Relaxed crystal structures

NiRhSe2 (P-3m1), relaxed in r2SCAN:
{"group": "P-3m1", "cell": {"a": 3.704, "c": 5.553}, "sites": [["Rh", "1a", 0, 0, 0], ["Ni", "1b", 0, 0, 0.5], ["Se", "2d", "1/3", "2/3", 0.2508]]}

CuRhSe2 (R3m), relaxed in r2SCAN:
{"group": "R3m", "cell": {"a": 3.729, "c": 18.66}, "sites": [["Rh", "3a", 0, 0, 0], ["Cu", "3a", 0, 0, 0.1446], ["Se", "3a", 0, 0, 0.2678], ["Se", "3a", 0, 0, 0.7432]]}

CuRhSe2 (P3m1), relaxed in r2SCAN:
{"group": "P3m1", "cell": {"a": 3.701, "c": 6.32}, "sites": [["Rh", "1a", 0, 0, 0], ["Se", "1b", "1/3", "2/3", 0.235], ["Cu", "1c", "2/3", "1/3", 0.439], ["Se", "1c", "2/3", "1/3", 0.8051]]}

NiPtSe2 (P42/m), relaxed in r2SCAN:
{"group": "P4_2/m", "cell": {"a": 6.528, "c": 6.925}, "sites": [["Ni", "2e", 0, 0, 0.25], ["Ni", "2c", 0, 0.5, 0], ["Pt", "4j", 0.469, 0.2538, 0], ["Se", "8k", 0.1812, 0.3071, 0.2224]]}

PdIrSe2 (P42/m), relaxed in r2SCAN:
{"group": "P4_2/m", "cell": {"a": 6.646, "c": 7.09}, "sites": [["Pd", "2e", 0, 0, 0.25], ["Pd", "2c", 0, 0.5, 0], ["Ir", "4j", 0.4773, 0.2987, 0], ["Se", "8k", 0.2026, 0.3145, 0.232]]}
